Relaxed structures from a DFT study of As on C's site at the double Shockley stacking fault (6,2) on (0001) in SiC (P63mc); 4H polytype

They can include metastable forms, forms that only their symmetry keeps from distorting, and reference structures, such as a clean host or a free molecule. Many lattices were held, and may come from another functional. Learned potentials proposed many of the starting structures, and made any amorphous part.

A periodic cell with the fault and a point defect at one site (1 As, 143 C and 144 Si atoms, charge +1), relaxed in r2SCAN:
288
Lattice="9.2277 -5.3276 0 0 10.6552 0 -1.538 0.8879 30.1994" pbc="T T T"
Si 4.614 -2.664 0.011
Si 7.69 -2.664 0.012
Si 0.001 0 0.011
Si 3.076 0 0.011
Si 6.152 0 0.011
Si 1.538 2.664 0.011
Si 4.614 2.664 0.012
Si 7.69 2.664 0.011
Si 0 5.327 0.011
Si 3.076 5.327 0.011
Si 6.152 5.328 0.011
Si 1.538 7.991 0.012
C 4.615 -2.664 1.894
C 7.691 -2.664 1.895
C 0.001 -0.001 1.894
C 3.077 -0.001 1.894
C 6.153 -0.001 1.894
C 1.539 2.663 1.894
C 4.615 2.663 1.894
C 7.691 2.663 1.894
C 0.001 5.327 1.894
C 3.077 5.327 1.894
C 6.153 5.327 1.894
C 1.539 7.991 1.894
Si 7.691 -4.44 2.523
Si 3.077 -1.776 2.523
Si 6.153 -1.776 2.523
Si 1.539 0.887 2.523
Si 4.615 0.887 2.523
Si 7.691 0.887 2.522
Si 0.001 3.551 2.523
Si 3.077 3.551 2.523
Si 6.153 3.551 2.523
Si 1.539 6.215 2.523
Si 4.615 6.215 2.522
Si 0.001 8.879 2.523
C 7.691 -4.441 4.414
C 3.077 -1.777 4.413
C 6.153 -1.777 4.414
C 1.539 0.887 4.414
C 4.615 0.887 4.413
C 7.691 0.887 4.413
C 0.001 3.551 4.414
C 3.077 3.551 4.414
C 6.153 3.551 4.413
C 1.539 6.215 4.413
C 4.615 6.215 4.413
C 0.001 8.878 4.414
Si 4.615 -2.665 5.032
Si 7.691 -2.665 5.033
Si 0.001 -0.001 5.033
Si 3.077 -0.001 5.033
Si 6.153 0 5.032
Si 1.539 2.663 5.033
Si 4.615 2.663 5.032
Si 7.691 2.663 5.032
Si 0.001 5.327 5.033
Si 3.077 5.327 5.032
Si 6.153 5.327 5.033
Si 1.54 7.99 5.032
C 7.69 -2.664 6.919
C 0 -0.001 6.919
C 3.077 -0.001 6.919
C 6.153 0 6.919
C 1.539 2.663 6.919
C 4.615 2.662 6.919
C 7.689 2.663 6.919
C 0 5.328 6.919
C 3.076 5.328 6.919
C 6.151 5.326 6.92
C 1.539 7.991 6.919
C 4.614 7.99 6.919
Si 1.539 -0.889 7.543
Si 4.617 -0.89 7.543
Si 7.69 -0.888 7.543
Si 0 1.775 7.543
Si 3.077 1.775 7.543
Si 6.152 1.775 7.546
Si 1.539 4.44 7.543
Si 4.612 4.438 7.543
Si 7.689 4.438 7.543
Si 0 7.105 7.543
Si 3.076 7.103 7.546
Si 6.151 7.102 7.543
C 1.54 -0.889 9.438
C 4.62 -0.892 9.436
C 7.691 -0.887 9.438
C 0 1.775 9.438
C 3.078 1.773 9.438
C 6.152 1.775 9.443
C 1.538 4.441 9.438
C 4.609 4.435 9.436
C 7.688 4.438 9.438
C 0 7.109 9.436
C 3.076 7.102 9.443
C 6.151 7.101 9.438
Si 7.688 -2.664 10.049
Si 3.084 -0.006 10.047
Si 1.54 2.664 10.05
Si 0 5.335 10.047
Si 6.145 5.322 10.047
Si 0 10.652 10.05
Si 6.154 -0.001 10.059
Si 4.613 2.661 10.059
Si 7.69 2.664 10.059
Si 3.075 5.326 10.059
Si 1.539 7.992 10.059
Si 4.615 7.989 10.059
C 7.689 -2.664 11.942
C 3.093 -0.011 11.933
C 1.54 2.663 11.942
C 0.001 5.345 11.933
C 6.136 5.317 11.933
C 0.001 10.652 11.942
C 6.156 -0.002 11.953
C 4.612 2.66 11.953
C 7.689 2.666 11.953
C 3.073 5.326 11.954
C 1.54 7.993 11.953
C 4.616 7.987 11.953
Si 1.563 0.873 12.528
Si 0.001 3.578 12.529
Si 7.666 6.2 12.529
Si 6.152 -1.777 12.572
Si 4.619 0.884 12.572
Si 7.69 0.891 12.572
Si 6.148 3.548 12.572
Si 3.077 3.551 12.572
Si 1.539 6.219 12.572
Si 4.61 6.212 12.572
Si 0.001 8.877 12.572
Si 3.081 8.875 12.572
C 1.572 0.867 14.415
C 0.001 3.589 14.415
C 7.657 6.195 14.415
C 3.079 -1.778 14.47
C 6.15 -1.776 14.471
C 4.617 0.884 14.47
C 7.691 0.889 14.47
C 6.15 3.549 14.47
C 3.079 3.551 14.471
C 1.538 6.217 14.47
C 4.612 6.212 14.47
C 0.001 8.875 14.471
Si 0.001 1.774 14.787
Si 4.611 -0.888 15.099
Si 7.679 -0.883 15.089
Si 3.088 1.781 15.089
Si 6.152 1.774 15.095
Si 1.55 4.445 15.089
Si 4.618 4.44 15.099
Si 7.69 4.425 15.089
Si 0.001 7.098 15.099
Si 3.077 7.102 15.095
Si 6.141 7.108 15.089
Si 1.539 9.753 15.089
C 4.607 -0.885 16.994
C 7.657 -0.837 16.994
As 0 1.775 16.985
C 3.138 1.777 16.994
C 6.152 1.775 16.989
C 4.622 4.442 16.994
C 7.661 4.384 16.994
C 1.571 4.491 16.994
C 0.001 7.094 16.994
C 3.076 7.102 16.989
C 6.09 7.105 16.994
C 1.567 9.711 16.995
Si 3.08 -0.003 17.636
Si 6.123 0.03 17.629
Si 7.678 2.621 17.629
Si 4.656 2.672 17.629
Si 0 5.331 17.636
Si 6.148 5.324 17.636
Si 3.106 5.358 17.629
Si 1.551 7.949 17.629
Si 4.572 8 17.629
Si 7.444 -2.523 17.73
Si 1.784 2.804 17.73
Si 0 10.371 17.73
C 4.606 -2.659 19.519
C 3.075 0 19.517
C 6.143 0.003 19.519
C 4.622 2.669 19.519
C 7.691 2.653 19.519
C 0 5.325 19.517
C 3.085 5.331 19.519
C 6.153 5.327 19.517
C 1.537 7.981 19.519
C 7.656 -2.645 19.571
C 1.572 2.682 19.571
C 0 10.616 19.571
Si 6.122 -1.759 20.191
Si 1.548 0.881 20.162
Si 4.611 0.893 20.155
Si 7.686 0.882 20.155
Si 0 3.562 20.162
Si 3.106 3.568 20.191
Si 6.159 3.55 20.155
Si 1.542 6.209 20.155
Si 4.617 6.221 20.155
Si 7.68 6.209 20.162
Si 0 8.844 20.191
Si 3.069 8.878 20.155
C 7.689 -4.44 22.038
C 1.537 0.888 22.038
C 4.611 0.89 22.035
C 7.688 0.885 22.035
C -0.001 3.552 22.038
C 6.154 3.553 22.035
C 1.538 6.212 22.035
C 4.616 6.218 22.035
C 3.072 8.88 22.035
C 6.139 -1.769 22.056
C 3.087 3.559 22.056
C -0.001 8.866 22.056
Si 6.149 -3.55 22.678
Si 4.604 -0.883 22.682
Si 7.687 -0.887 22.678
Si -0.001 1.776 22.674
Si 3.077 1.778 22.678
Si 6.151 1.776 22.672
Si 1.54 4.44 22.678
Si 4.622 4.445 22.682
Si 7.69 4.437 22.678
Si -0.001 7.093 22.682
Si 3.075 7.104 22.673
Si 1.537 9.765 22.678
C 6.151 -3.551 24.561
C 1.537 -0.887 24.561
C 4.609 -0.885 24.564
C 7.689 -0.888 24.561
C -0.001 1.776 24.558
C 3.075 1.777 24.561
C 6.151 1.776 24.558
C 1.537 4.44 24.561
C 4.617 4.442 24.564
C 7.689 4.44 24.561
C -0.001 7.1 24.563
C 3.075 7.104 24.558
Si 7.689 -4.439 25.188
Si 3.074 -1.776 25.19
Si 6.15 -1.775 25.188
Si 1.537 0.889 25.188
Si 4.613 0.89 25.19
Si 7.688 0.887 25.189
Si -0.001 3.552 25.188
Si 3.077 3.553 25.188
Si 6.152 3.552 25.189
Si 1.538 6.215 25.19
Si 4.614 6.217 25.189
Si -0.001 8.878 25.188
C 7.69 -4.439 27.067
C 3.075 -1.776 27.068
C 6.151 -1.775 27.067
C 1.538 0.888 27.067
C 4.614 0.889 27.068
C 7.689 0.888 27.068
C 0 3.552 27.067
C 3.076 3.552 27.067
C 6.152 3.552 27.068
C 1.538 6.215 27.068
C 4.614 6.217 27.068
C 0 8.879 27.067
Si 4.614 -2.663 27.701
Si 7.69 -2.664 27.7
Si 0 0 27.7
Si 3.076 0 27.7
Si 6.152 0 27.701
Si 1.538 2.664 27.7
Si 4.614 2.664 27.701
Si 7.69 2.664 27.701
Si 0 5.328 27.7
Si 3.076 5.328 27.701
Si 6.152 5.328 27.7
Si 1.538 7.991 27.701
C 4.614 -2.664 29.587
C 7.69 -2.664 29.587
C 0 0 29.587
C 3.076 0 29.587
C 6.152 0 29.587
C 1.538 2.664 29.587
C 4.614 2.664 29.588
C 7.69 2.664 29.587
C 0 5.327 29.587
C 3.076 5.327 29.587
C 6.152 5.328 29.587
C 1.538 7.991 29.588

A periodic cell with the fault and a point defect at one site (1 As, 143 C and 144 Si atoms, charge +1), relaxed in r2SCAN:
288
Lattice="9.2277 -5.3276 0 0 10.6552 0 -1.538 0.8879 30.1994" pbc="T T T"
Si 4.614 -2.664 0.005
Si 7.689 -2.664 0.005
Si 0 -0.001 0.005
Si 3.076 -0.001 0.005
Si 6.151 -0.001 0.005
Si 1.538 2.663 0.005
Si 4.614 2.663 0.005
Si 7.69 2.663 0.005
Si 0 5.327 0.005
Si 3.075 5.327 0.005
Si 6.152 5.327 0.005
Si 1.538 7.991 0.005
C 4.614 -2.664 1.89
C 7.69 -2.664 1.89
C 0 -0.001 1.891
C 3.076 0 1.891
C 6.152 -0.001 1.89
C 1.538 2.663 1.891
C 4.614 2.663 1.89
C 7.69 2.664 1.89
C 0 5.327 1.89
C 3.076 5.327 1.89
C 6.152 5.327 1.89
C 1.538 7.991 1.89
Si 7.69 -4.44 2.517
Si 3.076 -1.777 2.517
Si 6.152 -1.776 2.516
Si 1.538 0.887 2.517
Si 4.614 0.888 2.517
Si 7.69 0.887 2.515
Si 0 3.551 2.517
Si 3.076 3.551 2.517
Si 6.152 3.551 2.516
Si 1.538 6.215 2.516
Si 4.614 6.215 2.515
Si 0 8.879 2.517
C 7.689 -4.439 4.41
C 3.076 -1.776 4.41
C 6.151 -1.776 4.409
C 1.538 0.888 4.41
C 4.614 0.888 4.41
C 7.69 0.888 4.406
C -0.001 3.552 4.41
C 3.076 3.552 4.41
C 6.152 3.552 4.409
C 1.538 6.215 4.409
C 4.614 6.216 4.406
C 0 8.879 4.41
Si 7.688 -2.663 5.027
Si -0.001 0 5.026
Si 3.076 0 5.026
Si 6.153 0.001 5.025
Si 1.538 2.664 5.026
Si 4.615 2.665 5.027
Si 7.69 2.662 5.026
Si -0.002 5.328 5.025
Si 3.077 5.329 5.025
Si 6.15 5.328 5.025
Si 1.538 7.99 5.027
Si 4.614 7.99 5.025
C 7.688 -2.662 6.916
C 3.078 -0.001 6.916
C 6.154 0.001 6.914
C 1.538 2.667 6.916
C 4.615 2.665 6.916
C 7.688 2.661 6.914
C -0.003 5.33 6.914
C 3.078 5.331 6.914
C 6.148 5.329 6.914
C 1.538 7.99 6.916
C 4.614 7.989 6.914
C -0.003 10.655 6.916
Si 6.151 -3.552 7.542
Si 4.621 -0.892 7.531
Si 7.69 -0.887 7.542
Si -0.003 1.778 7.534
Si 3.078 1.778 7.534
Si 6.151 1.775 7.542
Si 1.538 4.449 7.531
Si 4.612 4.441 7.542
Si 7.682 4.436 7.531
Si -0.001 7.105 7.542
Si 3.077 7.105 7.542
Si 1.538 9.765 7.534
C 4.631 -0.897 9.421
C 7.693 -0.887 9.441
C -0.002 1.778 9.431
C 3.078 1.777 9.431
C 6.15 1.773 9.442
C 4.61 4.44 9.441
C 7.673 4.43 9.422
C 1.538 4.46 9.422
C -0.002 7.107 9.441
C 3.078 7.107 9.441
C 6.154 7.101 9.441
C 1.538 9.766 9.431
Si 3.1 -0.014 10.014
Si 1.538 2.692 10.014
Si -0.024 10.642 10.014
Si 4.618 -2.666 10.058
Si 7.689 -2.663 10.058
Si 6.156 -0.002 10.058
Si 4.615 2.665 10.058
Si 7.686 2.662 10.058
Si 0 5.333 10.058
Si 3.076 5.333 10.058
Si 6.148 5.326 10.058
Si 1.538 7.991 10.058
C 3.11 -0.019 11.9
C 1.538 2.703 11.901
C -0.033 10.636 11.901
C 4.617 -2.664 11.955
C 7.688 -2.662 11.956
C 6.154 -0.001 11.955
C 4.617 2.666 11.956
C 7.688 2.663 11.955
C 0.001 5.331 11.955
C 3.076 5.331 11.955
C 6.15 5.326 11.955
C 1.538 7.989 11.956
Si 1.539 0.888 12.272
Si 7.679 -4.433 12.575
Si 6.149 -1.774 12.585
Si 4.626 0.895 12.575
Si 7.69 0.888 12.58
Si -0.011 3.559 12.575
Si 3.088 3.559 12.575
Si 6.156 3.554 12.585
Si 1.538 6.212 12.585
Si 4.614 6.216 12.58
Si 0 8.867 12.575
Si 3.077 8.867 12.575
C 6.146 -1.772 14.48
As 1.539 0.888 14.471
C 4.676 0.891 14.48
C 7.691 0.888 14.474
C -0.032 3.604 14.48
C 3.11 3.604 14.48
C 6.16 3.556 14.48
C 1.539 6.207 14.48
C 4.615 6.215 14.474
C 7.629 6.218 14.48
C -0.028 8.825 14.48
C 3.106 8.825 14.48
Si 4.618 -0.89 15.121
Si 7.661 -0.856 15.115
Si 6.195 1.786 15.115
Si 1.539 4.444 15.121
Si 7.687 4.438 15.121
Si 4.644 4.471 15.115
Si -0.012 7.062 15.115
Si 3.09 7.062 15.115
Si 6.111 7.113 15.115
Si -0.245 1.918 15.216
Si 3.322 1.918 15.216
Si 1.539 9.484 15.216
C 6.146 -3.546 17.005
C 4.614 -0.887 17.003
C 7.683 -0.884 17.005
C 6.161 1.781 17.005
C 1.54 4.438 17.003
C 4.625 4.443 17.005
C 7.693 4.44 17.003
C 0.003 7.093 17.005
C 3.077 7.094 17.005
C -0.033 1.795 17.056
C 3.111 1.795 17.057
C 1.54 9.728 17.057
Si 3.088 -0.006 17.649
Si 6.151 0.006 17.641
Si 1.54 2.675 17.648
Si 7.698 2.663 17.642
Si -0.002 5.321 17.641
Si 3.082 5.322 17.641
Si 6.156 5.333 17.641
Si 4.609 7.991 17.641
Si -0.008 10.649 17.649
Si 7.661 -2.647 17.678
Si 4.645 2.68 17.678
Si 1.54 7.957 17.678
C 4.612 -2.663 19.522
C 7.679 -2.658 19.543
C 0.001 -0.001 19.525
C 3.078 -0.001 19.525
C 6.151 0.002 19.522
C 1.54 2.663 19.525
C 4.627 2.67 19.543
C 7.695 2.664 19.522
C 0.001 5.324 19.522
C 3.079 5.323 19.522
C 6.156 5.329 19.522
C 1.54 7.977 19.544
Si 7.69 -4.439 20.16
Si 6.144 -1.771 20.164
Si 1.54 0.887 20.156
Si 4.617 0.889 20.16
Si 7.692 0.887 20.154
Si -0.001 3.552 20.16
Si 3.08 3.552 20.16
Si 6.162 3.556 20.164
Si 1.54 6.204 20.164
Si 4.616 6.215 20.154
Si 0.002 8.877 20.16
Si 3.077 8.876 20.16
C 7.69 -4.44 22.037
C 3.076 -1.777 22.037
C 6.148 -1.774 22.039
C 1.539 0.887 22.034
C 4.614 0.887 22.037
C 7.69 0.887 22.033
C 0 3.551 22.037
C 3.077 3.551 22.037
C 6.157 3.554 22.04
C 1.539 6.21 22.04
C 4.615 6.215 22.033
C 0.001 8.879 22.037
Si 6.151 -3.552 22.67
Si 1.539 -0.889 22.671
Si 4.613 -0.888 22.674
Si 7.689 -0.888 22.67
Si 0.001 1.775 22.67
Si 3.076 1.775 22.671
Si 6.153 1.776 22.67
Si 1.539 4.437 22.674
Si 4.615 4.44 22.67
Si 7.692 4.44 22.674
Si 0.001 7.102 22.67
Si 3.077 7.102 22.67
C 6.151 -3.552 24.556
C 1.538 -0.889 24.556
C 4.613 -0.888 24.558
C 7.689 -0.888 24.556
C 0 1.775 24.556
C 3.076 1.775 24.556
C 6.152 1.775 24.556
C 1.538 4.438 24.558
C 4.614 4.439 24.556
C 7.69 4.44 24.558
C 0 7.103 24.556
C 3.076 7.103 24.556
Si 7.69 -4.44 25.183
Si 6.151 -1.776 25.182
Si 1.538 0.887 25.182
Si 4.614 0.888 25.183
Si 7.69 0.887 25.182
Si 0 3.551 25.183
Si 3.076 3.551 25.183
Si 6.152 3.551 25.182
Si 1.538 6.214 25.182
Si 4.614 6.215 25.182
Si 0 8.879 25.183
Si 3.076 8.878 25.183
C 7.69 -4.44 27.063
C 6.151 -1.777 27.063
C 1.538 0.887 27.063
C 4.614 0.888 27.063
C 7.689 0.887 27.063
C -0.001 3.551 27.063
C 3.076 3.551 27.064
C 6.151 3.551 27.063
C 1.538 6.215 27.063
C 4.613 6.215 27.063
C 0 8.878 27.064
C 3.075 8.878 27.063
Si 4.613 -2.665 27.694
Si 7.689 -2.665 27.695
Si 0 -0.001 27.694
Si 3.076 -0.001 27.694
Si 6.151 -0.001 27.694
Si 1.538 2.663 27.694
Si 4.614 2.663 27.695
Si 7.69 2.663 27.694
Si 0 5.327 27.694
Si 3.076 5.327 27.694
Si 6.152 5.327 27.694
Si 1.538 7.99 27.694
C 4.614 -2.664 29.583
C 7.689 -2.664 29.584
C 0 -0.001 29.583
C 3.076 -0.001 29.583
C 6.152 -0.001 29.583
C 1.538 2.663 29.583
C 4.614 2.663 29.584
C 7.69 2.663 29.583
C 0 5.327 29.583
C 3.076 5.327 29.583
C 6.152 5.327 29.583
C 1.538 7.991 29.583

A periodic cell with the fault and a point defect at one site (1 As, 143 C and 144 Si atoms, charge +1), relaxed in r2SCAN:
288
Lattice="9.2277 -5.3276 0 0 10.6552 0 -1.538 0.8879 30.1994" pbc="T T T"
Si 4.614 -2.664 0.019
Si 7.69 -2.664 0.019
Si 0 0 0.018
Si 3.076 0 0.017
Si 6.151 0 0.018
Si 1.538 2.664 0.017
Si 4.613 2.663 0.017
Si 7.69 2.664 0.019
Si 0 5.327 0.019
Si 3.076 5.327 0.018
Si 6.152 5.327 0.019
Si 1.538 7.991 0.019
C 4.614 -2.664 1.899
C 7.691 -2.665 1.899
C 0.001 -0.001 1.899
C 3.077 -0.001 1.898
C 6.152 -0.001 1.899
C 1.539 2.663 1.898
C 4.614 2.663 1.898
C 7.69 2.663 1.899
C 0.001 5.327 1.899
C 3.076 5.327 1.899
C 6.152 5.327 1.899
C 1.539 7.991 1.899
Si 7.69 -4.44 2.53
Si 3.076 -1.776 2.529
Si 6.152 -1.777 2.53
Si 1.539 0.887 2.529
Si 4.614 0.887 2.529
Si 7.69 0.887 2.529
Si 0.001 3.551 2.529
Si 3.077 3.551 2.529
Si 6.152 3.551 2.529
Si 1.539 6.215 2.53
Si 4.615 6.215 2.529
Si 0.001 8.879 2.529
C 7.691 -4.441 4.418
C 3.077 -1.777 4.418
C 6.153 -1.777 4.418
C 1.539 0.887 4.418
C 4.615 0.887 4.418
C 7.691 0.887 4.418
C 0.001 3.551 4.418
C 3.077 3.551 4.418
C 6.153 3.551 4.418
C 1.539 6.215 4.418
C 4.615 6.215 4.418
C 0.001 8.878 4.418
Si 4.615 -2.665 5.039
Si 7.691 -2.665 5.039
Si 0.001 -0.001 5.039
Si 3.077 -0.001 5.039
Si 6.153 -0.001 5.039
Si 1.539 2.663 5.039
Si 4.615 2.663 5.039
Si 7.69 2.663 5.039
Si 0.001 5.327 5.039
Si 3.077 5.327 5.039
Si 6.153 5.326 5.039
Si 1.539 7.991 5.039
C 4.614 -2.665 6.924
C 7.69 -2.665 6.924
C 0 -0.001 6.924
C 3.077 -0.001 6.923
C 6.152 -0.001 6.924
C 1.538 2.663 6.924
C 4.615 2.663 6.923
C 7.69 2.663 6.924
C 0 5.327 6.924
C 3.076 5.327 6.924
C 6.152 5.327 6.924
C 1.538 7.991 6.924
Si 7.691 -0.889 7.55
Si 3.077 1.775 7.55
Si 1.538 4.439 7.55
Si 4.614 4.438 7.55
Si 6.152 -3.553 7.551
Si 1.538 -0.888 7.55
Si 4.615 -0.889 7.551
Si 0 1.775 7.55
Si 6.153 1.775 7.551
Si 7.69 4.439 7.551
Si 0 7.103 7.551
Si 3.076 7.103 7.551
C 1.539 -0.888 9.442
C 4.615 -0.889 9.444
C 7.692 -0.889 9.442
C 0 1.775 9.443
C 3.077 1.775 9.443
C 6.153 1.775 9.444
C 1.539 4.439 9.443
C 4.613 4.438 9.442
C 7.69 4.439 9.444
C 0.001 7.104 9.444
C 3.076 7.104 9.444
C 6.152 7.102 9.444
Si 4.615 -2.665 10.063
Si 7.69 -2.665 10.06
Si 0 -0.001 10.06
Si 3.077 -0.001 10.06
Si 6.155 -0.002 10.06
Si 1.539 2.663 10.059
Si 4.615 2.663 10.06
Si 7.691 2.663 10.063
Si 0.001 5.327 10.06
Si 3.077 5.327 10.06
Si 6.15 5.325 10.06
Si 1.539 7.993 10.06
C 7.69 -2.666 11.95
C 3.079 -0.001 11.95
C 6.158 -0.004 11.948
C 1.539 2.663 11.949
C 4.616 2.662 11.95
C 0.002 5.329 11.95
C 3.076 5.329 11.95
C 6.148 5.324 11.949
C 1.539 7.996 11.949
C -0.001 10.654 11.95
C 4.615 -2.665 11.955
C 7.691 2.663 11.955
Si 3.077 -1.775 12.573
Si 6.154 -1.778 12.573
Si 1.539 0.885 12.564
Si 4.622 0.883 12.561
Si 7.692 0.887 12.573
Si 6.152 3.55 12.573
Si 0 3.552 12.564
Si 3.079 3.552 12.564
Si 1.539 6.223 12.561
Si 4.614 6.214 12.573
Si 7.684 6.211 12.561
Si 0.001 8.88 12.573
C 4.631 0.878 14.448
C 1.539 6.233 14.448
C 7.675 6.206 14.448
C 3.079 -1.774 14.469
C 6.155 -1.779 14.468
C 1.54 0.885 14.457
C 7.694 0.887 14.468
C 6.152 3.548 14.468
C 0 3.552 14.457
C 3.079 3.552 14.457
C 4.612 6.215 14.469
C 0 8.881 14.469
Si -0.022 1.761 15.043
Si 3.102 1.761 15.043
Si 1.539 4.467 15.043
Si 1.539 -0.889 15.087
Si 4.619 -0.891 15.087
Si 7.691 -0.888 15.087
Si 6.157 1.773 15.086
Si 4.616 4.439 15.087
Si 7.688 4.437 15.087
Si 0.001 7.107 15.087
Si 3.077 7.107 15.087
Si 6.15 7.101 15.087
C -0.032 1.756 16.93
C 3.11 1.756 16.93
C 1.539 4.477 16.93
C 4.618 -0.889 16.984
C 7.689 -0.887 16.986
C 6.155 1.773 16.984
C 4.617 4.44 16.986
C 7.688 4.438 16.984
C 0.002 7.106 16.984
C 3.076 7.106 16.984
C 6.151 7.101 16.984
C 1.539 9.764 16.986
Si 1.539 2.663 17.302
Si 4.615 -2.664 17.608
Si 7.679 -2.658 17.604
Si 3.078 -0.013 17.604
Si 6.15 0.001 17.614
Si 4.627 2.669 17.604
Si 7.691 2.663 17.608
Si -0.01 5.334 17.604
Si 3.088 5.334 17.604
Si 6.156 5.329 17.613
Si 1.539 7.987 17.614
Si 0.001 10.642 17.604
C 4.614 -2.664 19.502
C 7.628 -2.661 19.508
C 3.106 -0.055 19.509
C 6.145 0.004 19.508
As 1.538 2.664 19.5
C 4.677 2.666 19.509
C 7.69 2.664 19.502
C 6.159 5.332 19.508
C -0.033 5.38 19.508
C 3.109 5.381 19.508
C 1.538 7.983 19.508
C -0.029 10.6 19.509
Si 6.109 -1.766 20.143
Si 7.66 0.92 20.143
Si 6.195 3.561 20.143
Si 1.538 6.22 20.15
Si 4.643 6.247 20.142
Si 7.686 6.213 20.15
Si -0.013 8.838 20.143
Si 3.089 8.838 20.143
Si 1.538 0.604 20.243
Si 4.618 0.886 20.15
Si -0.246 3.694 20.243
Si 3.322 3.694 20.243
C 7.69 -4.439 22.031
C 6.143 -1.77 22.032
C 4.612 0.889 22.031
C 7.68 0.892 22.032
C 6.158 3.558 22.032
C 1.537 6.215 22.031
C 4.621 6.219 22.032
C 0 8.87 22.032
C 3.074 8.87 22.032
C 1.537 0.849 22.082
C -0.034 3.571 22.082
C 3.109 3.571 22.082
Si 6.153 -3.545 22.674
Si 4.606 -0.89 22.674
Si 7.659 -0.871 22.709
Si -0.01 1.771 22.679
Si 3.085 1.771 22.678
Si 6.149 1.783 22.674
Si 7.696 4.438 22.674
Si 1.537 4.451 22.679
Si 4.643 4.457 22.709
Si -0.006 7.099 22.674
Si 3.08 7.099 22.674
Si 1.537 9.733 22.709
C 6.153 -3.548 24.56
C 4.608 -0.888 24.56
C 7.677 -0.881 24.58
C -0.001 1.777 24.56
C 3.074 1.777 24.56
C 6.148 1.78 24.56
C 1.537 4.439 24.56
C 4.624 4.447 24.58
C 7.693 4.44 24.56
C -0.003 7.1 24.56
C 3.076 7.1 24.56
C 1.537 9.754 24.58
Si 7.689 -4.439 25.192
Si 6.144 -1.775 25.199
Si 1.537 0.886 25.193
Si 4.612 0.888 25.192
Si 7.685 0.893 25.199
Si -0.004 3.553 25.193
Si 3.077 3.553 25.193
Si 6.157 3.553 25.199
Si 1.537 6.215 25.192
Si 4.617 6.221 25.199
Si -0.003 8.874 25.199
Si 3.077 8.874 25.199
C 7.69 -4.439 27.069
C 6.149 -1.776 27.074
C 1.537 0.887 27.069
C 4.613 0.888 27.069
C 7.688 0.89 27.074
C -0.001 3.552 27.069
C 3.076 3.552 27.069
C 6.154 3.552 27.074
C 1.537 6.215 27.069
C 4.614 6.218 27.074
C -0.002 8.877 27.074
C 3.077 8.877 27.074
Si 4.613 -2.664 27.711
Si 7.689 -2.664 27.706
Si -0.001 -0.001 27.706
Si 3.076 -0.001 27.705
Si 6.15 0 27.707
Si 1.537 2.664 27.704
Si 4.614 2.664 27.705
Si 7.689 2.664 27.711
Si -0.001 5.328 27.705
Si 3.076 5.328 27.706
Si 6.152 5.328 27.707
Si 1.537 7.99 27.707
C 4.614 -2.664 29.594
C 7.689 -2.664 29.591
C 0 0 29.591
C 3.076 0 29.591
C 6.151 0 29.592
C 1.538 2.664 29.589
C 4.614 2.664 29.591
C 7.69 2.664 29.594
C 0 5.328 29.591
C 3.076 5.327 29.591
C 6.152 5.328 29.592
C 1.538 7.991 29.592
